Relaxed structures from a DFT study of the aqueous oxidation of the Si-Si bond of Si(OH)3-SiH3 (a cluster model of silicon) by peracetic acid; 3 further explicit waters, multistep oxidation

They can include metastable forms and fragments. Learned potentials proposed many of the starting structures.

The reactants' complex (2 C, 16 H, 9 O and 2 Si atoms, singlet), relaxed in B3LYP-D4 in a continuum of water:
29
pbc="F F F"
O 0.178 1.247 2.627
Si 0.456 -0.108 1.765
O -0.949 -0.581 1.05
O 1.578 0.25 0.59
Si 1.282 -1.767 3.198
O 0.956 2.045 -1.259
O 0.074 1.191 -1.993
C -1.233 1.427 -1.739
C -2.099 0.528 -2.566
O -1.626 2.258 -0.947
O 2.049 -1.817 -1.021
O -0.666 -2.387 -1.006
O -0.471 3.468 1.275
H -0.914 -3.302 -0.796
H -0.901 -1.24 0.316
H 1.836 -0.503 -0.019
H 1.537 -3.013 2.426
H 0.303 -2.081 4.273
H 2.559 -1.348 3.837
H 1.245 1.428 -0.518
H -2.769 1.156 -3.174
H -1.509 -0.131 -3.214
H -2.718 -0.072 -1.882
H 1.112 -2.097 -1.147
H 2.355 -1.546 -1.9
H -0.062 2.09 2.148
H -1.168 -2.167 -1.807
H -0.768 3.102 0.412
H 0.332 3.971 1.07

The products' complex (2 C, 16 H, 9 O and 2 Si atoms, singlet), relaxed in B3LYP-D4 in a continuum of water:
29
pbc="F F F"
O 0.05 1.343 0.337
Si 0.634 1.165 -1.193
O 0.258 -0.306 -1.792
O 2.249 1.348 -1.254
Si -1.368 2.975 -2.798
O -0.025 2.361 -2.072
O -0.769 -1.957 1.872
C 0.516 -1.736 2.039
C 1.307 -2.954 2.402
O 1.027 -0.62 1.895
O -2.345 -0.999 -1.584
O 3.485 -0.155 0.642
O -2.261 0.034 0.987
H 2.728 -0.382 1.225
H -0.694 -0.591 -1.753
H 2.778 0.824 -0.595
H -2.076 1.905 -3.543
H -2.276 3.542 -1.773
H -0.939 4.04 -3.732
H -1.292 -1.14 1.589
H 2.331 -2.679 2.682
H 1.332 -3.626 1.529
H 0.813 -3.496 3.221
H -2.881 -0.458 -2.184
H -2.521 -0.638 -0.686
H 0.389 0.68 0.992
H 4.094 0.349 1.203
H -2.929 0.426 1.571
H -1.614 0.745 0.774

An intermediate (2 C, 16 H, 9 O and 2 Si atoms, singlet), relaxed in B3LYP-D4 in a continuum of water:
29
pbc="F F F"
O -0.065 -0.351 1.392
Si 0.542 0.922 0.466
O 2.222 0.369 0.614
O 0.624 0.614 -1.192
Si 1.018 3.024 1.467
O -1.105 1.745 0.308
O -2.11 1.126 -0.576
C -2.964 0.307 0.054
C -4.067 -0.135 -0.862
O -2.849 -0.017 1.225
O 0.736 -2.916 1.046
O 2.764 -1.939 -0.2
O 1.881 -1.374 -2.553
H -1.026 -0.275 1.559
H 2.601 0.485 1.497
H -0.183 0.841 -1.678
H -0.09 3.652 2.235
H 1.425 3.995 0.411
H 2.176 2.904 2.401
H 2.604 -0.96 0.164
H -3.832 0.064 -1.915
H -4.976 0.423 -0.585
H -4.256 -1.205 -0.702
H 0.356 -2.009 1.199
H 0.094 -3.374 0.482
H 1.422 -0.589 -2.154
H 2.007 -2.467 0.243
H 2.539 -1.009 -3.165
H 2.512 -1.851 -1.185
